Relaxed surfaces of Co5Ni2 (C2/m)

Miller indices refer to the conventional cell with roughly a = 7.8 Å, b = 3.5 Å, c = 5.5 Å, beta = 98.1°. A slab's termination, or an adsorbate's site, needn't be the most stable one. Unless it was free, the lattice is the bulk crystal's, which may come from another functional.

A (010) slab (30 Co and 12 Ni atoms, net moment 65.1 μB), relaxed in r2SCAN:
42
Lattice="5.4993 0 0 1.1596 7.6772 0 0 0 22.8578" pbc="T T F"
Co 0 0 7.014
Co 3.318 1.103 7.056
Co 1.103 2.22 7.062
Ni 4.42 3.286 7.076
Ni 2.239 4.391 7.076
Co 5.555 5.457 7.062
Co 3.341 6.575 7.056
Ni 1.673 0.556 8.776
Co 4.97 1.614 8.762
Co 2.776 2.749 8.762
Co 0.58 3.839 8.785
Co 3.883 4.928 8.762
Co 1.689 6.063 8.762
Ni 4.986 7.121 8.776
Co 3.313 1.09 10.547
Co 1.114 2.197 10.547
Ni 4.413 3.287 10.544
Ni 2.246 4.39 10.544
Co 5.545 5.48 10.547
Co 3.346 6.587 10.547
Co 0 0 10.563
Ni 1.666 0.551 12.314
Co 4.965 1.642 12.311
Co 2.766 2.749 12.311
Co 0.58 3.839 12.295
Co 3.893 4.929 12.311
Co 1.694 6.035 12.311
Ni 4.993 7.126 12.314
Co 0 0 14.073
Co 3.303 1.09 14.096
Co 1.109 2.224 14.095
Ni 4.406 3.283 14.081
Ni 2.253 4.394 14.081
Co 5.55 5.453 14.095
Co 3.355 6.587 14.096
Ni 1.659 0.553 15.782
Co 4.976 1.618 15.796
Co 2.761 2.736 15.802
Co 0.58 3.839 15.844
Co 3.898 4.941 15.802
Co 1.683 6.059 15.796
Ni 5 7.124 15.782

A (20-3) slab (30 Co and 12 Ni atoms, net moment 65.4 μB), relaxed in r2SCAN:
42
Lattice="3.5351 0 0 1.7676 12.114 0 0 0 22.748" pbc="T T F"
Co 3.535 0.015 7.043
Co 1.768 5.174 7.027
Co 3.535 6.895 7.029
Ni 1.768 8.598 7.048
Co 3.535 10.323 7.025
Ni 1.768 1.734 7.062
Co 3.535 3.454 7.054
Co 3.535 1.721 8.748
Co 1.768 3.47 8.741
Co 1.768 6.885 8.749
Co 3.535 8.602 8.745
Ni 1.768 10.35 8.714
Co 3.535 12.094 8.725
Ni 3.535 5.18 8.78
Ni 1.768 1.712 10.499
Co 3.535 3.442 10.512
Co 1.768 5.157 10.535
Ni 3.535 6.889 10.507
Co 1.768 8.617 10.515
Co 3.535 10.343 10.487
Co 1.768 12.077 10.476
Co 3.535 1.678 12.236
Ni 1.768 3.408 12.249
Co 3.535 8.618 12.232
Ni 1.768 10.346 12.241
Co 3.535 12.078 12.213
Co 3.535 5.157 12.272
Co 1.768 6.892 12.261
Co 1.768 1.65 14.007
Co 3.535 3.4 14
Co 1.768 5.141 14.023
Ni 3.535 6.885 14.034
Co 1.768 8.632 14.003
Co 3.535 10.349 13.999
Ni 1.768 12.055 13.968
Co 3.535 1.666 15.694
Ni 1.768 3.387 15.686
Co 3.535 5.105 15.705
Co 1.768 6.911 15.723
Ni 3.535 8.637 15.7
Co 1.768 10.34 15.719
Co 3.535 12.06 15.721

A (401) slab (30 Co and 12 Ni atoms, net moment 65.9 μB), relaxed in r2SCAN:
42
Lattice="3.5351 0 0 -1.7676 12.1981 0 0 0 22.6804" pbc="T T F"
Co 1.768 0 7.039
Co 0 1.77 7.018
Ni 1.768 3.504 7.044
Co 0 5.248 7.021
Ni 1.768 6.956 7.049
Co 0 8.667 7.013
Co 1.768 10.446 7.036
Co 0 0.012 8.719
Ni 1.768 1.757 8.712
Co 0 3.494 8.719
Co 1.768 5.225 8.727
Co 0 6.976 8.737
Co 1.768 8.706 8.728
Ni 0 10.451 8.704
Co 1.768 0.002 10.468
Co 0 1.757 10.478
Co 1.768 3.487 10.491
Ni 0 5.226 10.474
Co 1.768 6.984 10.494
Ni 0 8.736 10.466
Co 1.768 10.474 10.467
Ni 0 0 12.214
Co 1.768 1.753 12.186
Ni 0 3.51 12.207
Co 1.768 5.25 12.189
Co 0 6.979 12.202
Co 1.768 8.734 12.213
Co 0 10.46 12.213
Co 0 1.761 13.944
Co 1.768 0.031 13.953
Co 1.768 3.511 13.953
Co 0 5.243 13.961
Ni 1.768 6.98 13.969
Co 0 8.724 13.961
Ni 1.768 10.484 13.977
Ni 1.768 1.78 15.631
Ni 1.768 5.232 15.636
Co 1.768 8.737 15.641
Co 0 10.488 15.644
Co 0 0.07 15.667
Co 0 3.489 15.66
Co 0 6.966 15.663

A (113) slab (35 Co and 14 Ni atoms, net moment 75.1 μB), relaxed in r2SCAN:
49
Lattice="4.2656 0 0 -0.6184 11.3761 0 0 0 24.5618" pbc="T T F"
Co 2.977 10.651 7.141
Ni 1.473 0.412 7.267
Co 3.598 1.629 7.555
Co 1.453 2.815 7.735
Co 3.591 4.038 7.963
Ni 1.482 5.27 8.149
Co 3.627 6.469 8.375
Co 1.493 7.701 8.577
Ni 3.632 8.905 8.698
Co 1.49 10.117 8.913
Co -0.609 11.367 9.204
Co 2.129 1.235 9.433
Ni 0.007 2.439 9.702
Co 2.144 3.659 9.86
Co 0.029 4.883 10.08
Ni 2.166 6.098 10.296
Co 0.053 7.329 10.495
Co 2.191 8.556 10.697
Co 0.056 9.765 10.937
Ni 2.197 10.994 11.172
Co 0.682 0.836 11.437
Co 2.811 2.057 11.657
Ni 0.69 3.276 11.87
Co 2.844 4.496 12.085
Co 0.717 5.724 12.281
Co 2.857 6.952 12.477
Ni 0.745 8.173 12.692
Co 2.889 9.391 12.904
Co 0.752 10.612 13.125
Ni 3.503 0.455 13.389
Co 1.379 1.684 13.625
Co 3.509 2.892 13.864
Co 1.382 4.119 14.067
Ni 3.534 5.35 14.266
Co 1.406 6.565 14.481
Co 3.556 7.789 14.702
Ni 1.427 9.01 14.86
Co 3.571 10.213 15.129
Co 2.044 0.081 15.357
Co -0.055 1.332 15.649
Ni 2.068 2.543 15.864
Co -0.058 3.747 15.985
Co 2.073 4.979 16.187
Ni -0.047 6.179 16.413
Co 2.109 7.41 16.599
Co -0.018 8.633 16.827
Co 2.103 9.819 17.007
Ni -0.039 11.036 17.294
Co 2.724 0.797 17.421

A (22-3) slab (45 Co and 18 Ni atoms, net moment 98 μB), relaxed in r2SCAN:
63
Lattice="4.2656 0 0 -1.6241 14.0981 0 0 0 23.9582" pbc="T T F"
Ni 0.006 0.059 7.113
Co 2.796 2.074 7.121
Ni 1.328 4.077 7.091
Co -0.148 6.053 7.115
Co 1.263 10.109 7.149
Co -0.182 12.144 7.143
Co 2.688 8.088 7.153
Co 2.147 0.074 8.204
Co 0.669 2.08 8.213
Co 3.461 4.074 8.218
Co 1.968 6.086 8.209
Ni 0.548 8.093 8.209
Co -0.877 10.136 8.208
Ni 1.947 12.155 8.2
Co -0.003 0.067 9.507
Ni 2.79 2.073 9.527
Co 1.334 4.101 9.506
Ni -0.145 6.126 9.507
Co 2.682 8.136 9.487
Co 1.251 10.138 9.493
Co -0.201 12.159 9.49
Ni 2.109 0.089 10.734
Co 0.65 2.096 10.737
Co 3.462 4.114 10.735
Co 1.991 6.124 10.728
Co 0.553 8.145 10.725
Ni -0.895 10.149 10.724
Co 1.928 12.17 10.726
Co 4.225 0.097 11.988
Co 2.778 2.111 11.985
Ni 1.326 4.119 11.993
Co -0.129 6.142 11.979
Ni 2.681 8.165 11.965
Co 1.229 10.173 11.973
Co -0.218 12.187 11.97
Co 2.08 0.115 13.232
Ni 0.637 2.135 13.234
Co 3.455 4.139 13.233
Co 2.017 6.16 13.231
Co 0.545 8.17 13.223
Co -0.908 10.188 13.221
Ni 1.898 12.195 13.224
Ni 1.218 10.211 14.431
Co 4.208 0.125 14.469
Co 2.757 2.146 14.465
Co 1.326 4.148 14.471
Ni -0.113 6.158 14.451
Co 2.673 8.183 14.452
Co -0.255 12.217 14.451
Co 0.619 2.148 15.75
Ni 3.46 4.191 15.749
Co 2.039 6.198 15.749
Co 0.547 8.21 15.74
Co -0.927 10.204 15.745
Ni 2.06 0.129 15.758
Co 1.86 12.21 15.755
Co 4.19 0.14 16.815
Co 2.745 2.175 16.809
Co 1.319 4.196 16.805
Co -0.111 6.232 16.843
Co 1.212 10.21 16.837
Ni -0.264 12.225 16.845
Ni 2.679 8.207 16.868

A (114) slab (45 Co and 18 Ni atoms, net moment 96.6 μB), relaxed in r2SCAN:
63
Lattice="4.2656 0 0 0.8464 14.2851 0 0 0 25.9129" pbc="T T F"
Co 4.43 13.789 7.172
Ni 1.463 0.621 7.419
Co 3.59 1.801 7.836
Co 1.447 2.956 8.142
Co 2.961 10.803 8.337
Co 3.586 4.146 8.496
Ni 0.844 11.919 8.572
Ni 1.477 5.35 8.804
Co 2.962 13.106 8.896
Co 3.624 6.518 9.15
Co 4.265 0.004 9.307
Co 1.493 7.721 9.475
Co 2.123 1.211 9.669
Ni 3.634 8.909 9.713
Ni 4.268 2.376 10.057
Co 1.495 10.083 10.07
Co 2.139 3.573 10.344
Co 3.653 11.304 10.473
Co 4.29 4.765 10.687
Co 1.511 12.497 10.865
Ni 2.164 5.949 11.024
Ni 3.649 13.688 11.224
Co 4.317 7.153 11.345
Co 0.671 0.584 11.613
Co 2.194 8.351 11.672
Co 2.806 1.777 11.96
Co 4.325 9.537 12.031
Ni 0.686 2.966 12.299
Ni 2.208 10.723 12.4
Co 2.841 4.16 12.637
Co 4.341 11.908 12.765
Co 0.717 5.36 12.956
Co 2.206 13.096 13.148
Co 2.86 6.56 13.276
Ni 4.339 14.282 13.513
Ni 0.749 7.753 13.613
Co 1.375 1.182 13.882
Co 2.894 8.942 13.953
Co 3.506 2.368 14.241
Co 0.764 10.136 14.3
Co 1.383 3.567 14.568
Ni 2.898 11.317 14.689
Ni 3.536 4.77 14.889
Co 0.77 12.507 15.048
Co 1.41 5.955 15.226
Co 2.894 13.701 15.439
Co 3.561 7.146 15.569
Co 4.205 0.637 15.843
Ni 1.432 8.343 15.855
Ni 2.066 1.811 16.2
Co 3.577 9.509 16.244
Co 4.207 2.999 16.437
Co 1.436 10.715 16.606
Co 2.076 4.201 16.763
Co 3.584 11.899 17.017
Ni 4.223 5.37 17.109
Ni 1.437 13.086 17.341
Co 2.115 6.573 17.417
Co 3.586 14.202 17.576
Co 4.254 7.763 17.771
Co 2.11 8.919 18.077
Ni 4.237 10.098 18.494
Co 2.117 11.215 18.741

A (51-1) slab (40 Co and 16 Ni atoms, net moment 86 μB), relaxed in r2SCAN with the first 22 atoms held:
56
Lattice="6.5375 0 0 -1.2709 8.0895 0 0 0 25.1059" pbc="T T F"
Co 3.321 2.891 10.433
Co 0.97 2.107 10.643
Co 5.165 1.327 10.836
Ni 2.822 0.54 11.041
Co -0.803 7.853 11.243
Ni 3.381 7.076 11.446
Co 1.038 6.289 11.65
Co 5.233 5.509 11.844
Co 2.882 4.725 12.054
Co 0.539 3.944 12.247
Ni 4.734 3.158 12.452
Co 2.38 2.381 12.654
Ni 0.025 1.604 12.857
Co 4.22 0.818 13.061
Co 1.877 0.037 13.255
Co 4.793 7.343 13.465
Co 2.451 6.562 13.658
Ni 0.108 5.776 13.863
Co 4.291 4.999 14.065
Ni 1.937 4.221 14.268
Co -0.406 3.435 14.472
Co 3.789 2.654 14.666
Co 5.225 8.038 7.163
Ni 2.902 7.219 7.289
Co 0.565 6.545 7.498
Co 4.741 5.745 7.692
Co 2.433 4.949 7.909
Co 0.072 4.189 8.072
Ni 4.287 3.395 8.24
Co 1.926 2.613 8.474
Ni 6.116 1.866 8.601
Co 3.789 1.065 8.777
Co 1.43 0.282 8.983
Co 4.322 7.593 9.228
Co 1.981 6.794 9.424
Ni -0.363 6.017 9.644
Co 3.827 5.218 9.841
Ni 1.464 4.461 10.045
Co 5.665 3.67 10.225
Co 1.451 1.871 14.895
Co 5.634 1.115 15.095
Ni 3.294 0.302 15.258
Co -0.341 7.622 15.48
Ni 3.849 6.835 15.66
Co 1.509 6.041 15.869
Co 5.66 5.252 16.117
Co 3.354 4.491 16.33
Co 0.991 3.688 16.49
Ni 5.209 2.932 16.693
Co 2.848 2.149 16.833
Ni 0.484 1.363 17.078
Co 4.7 0.587 17.215
Co 1.065 7.89 17.405
Co 5.289 7.059 17.62
Co 2.9 6.393 17.772
Ni 0.601 5.563 17.98
